Relaxed point defects in PbTiI6 (C2/c)

Each is one defect in a periodic cell, named by the atoms that it adds and removes. Nearby atoms may have rearranged, and its site needn't be the most stable one. Unless it was free, the lattice is the bulk crystal's, which may come from another functional.

One interstitial H atom (HI36Pb6Ti6, charge +1), loosely relaxed in r2SCAN+rVV10:
49
Lattice="-10.6456 0 -0.0018 0.1637 0 11.0832 -5.3228 15.8162 -0.0009" pbc="T T T"
Ti -8.099 13.17 0.186
Ti -7.905 2.654 0.42
I -3.171 5.311 0.412
I -5.113 8.73 0.586
I -8.678 10.541 0.566
I -8.554 0.06 0.739
I -10.449 3.41 0.693
I -10.557 13.912 0.839
Pb -5.62 6.3 2.417
I -12.401 8.237 2.473
Pb -0.558 0.698 2.672
I -7.12 13.443 2.692
I -3.389 2.002 2.887
I -7.093 3.1 2.854
I -13.871 12.476 2.856
I -8.549 7.121 3.041
Pb -11.008 11.133 2.981
I -10.678 3.318 4.677
I -5.331 8.543 4.706
I -8.642 0.016 4.913
I -3.295 5.311 4.946
I -10.643 13.842 4.867
I -8.558 10.53 5.126
Ti -2.614 2.783 5.412
Ti -13.236 13.337 5.415
Ti -7.785 7.796 5.648
I -1.837 0.109 5.81
I -12.514 10.605 5.901
I -5.166 12.45 6.112
I -7.081 5.334 6.284
I -10.411 7.342 6.307
I -5.046 2.106 6.412
I -1.744 3.42 8.047
Pb -10.002 10.044 7.998
I -7.119 8.751 8.149
I -12.779 13.955 8.082
I -3.3 7.586 8.339
Pb -5.282 14.568 8.311
H -10.075 2.852 8.366
I -8.562 2.167 8.492
I -8.624 13.131 8.528
Pb -4.603 4.573 8.77
I -10.513 7.278 10.205
I -5.33 1.883 10.44
I -12.466 10.631 10.355
I -5.35 12.372 10.428
I -7.17 5.295 10.661
I -1.825 0.055 10.758
Ti -12.968 8.049 10.851

One interstitial H atom (HI36Pb6Ti6, charge -1), loosely relaxed in r2SCAN+rVV10:
49
Lattice="-10.6456 0 -0.0018 0.1637 0 11.0832 -5.3228 15.8162 -0.0009" pbc="T T T"
Ti -8.078 13.12 0.031
Ti -13.302 7.959 0.122
I -7.216 5.194 0.384
I -7.279 15.722 0.429
I -10.533 3.191 0.678
I -12.58 10.507 0.695
I -5.231 8.507 0.773
I -10.556 13.783 0.868
I -7.216 1.879 2.543
Pb -4.891 5.733 2.624
I -12.605 7.108 2.632
I -7.266 12.42 2.598
Pb -10.09 0.914 2.77
I -8.774 8.301 2.847
I -3.443 2.946 2.877
Pb -10.153 11.254 3.068
I -14.046 13.462 3.076
I -5.353 8.669 4.709
I -10.711 3.4 4.779
I -7.277 5.292 4.895
I -10.663 13.959 4.896
I -1.995 0.031 4.957
I -12.601 10.507 5.124
Ti -7.812 7.937 5.45
Ti -2.603 2.624 5.61
Ti -13.198 13.26 5.639
I -8.514 10.622 5.963
I -3.212 5.285 6.077
I -8.504 0.038 6.226
I -10.414 7.183 6.168
I -5.162 1.963 6.25
I -5.096 12.475 6.377
Pb -10.984 9.724 8.029
I -1.722 2.258 8.147
I -7.056 7.68 8.066
I -12.311 12.796 8.236
I -8.625 3.7 8.392
Pb -5.613 4.543 8.389
I -8.542 13.889 8.499
Pb -5.569 14.948 8.457
I -3.227 8.723 8.577
H -7.582 1.64 9.423
I -5.12 1.998 10.282
I -10.624 7.35 10.266
I -5.305 12.439 10.344
I -3.175 5.322 10.628
I -8.642 10.579 10.556
Ti -7.788 2.467 10.822
I -13.893 15.628 10.836
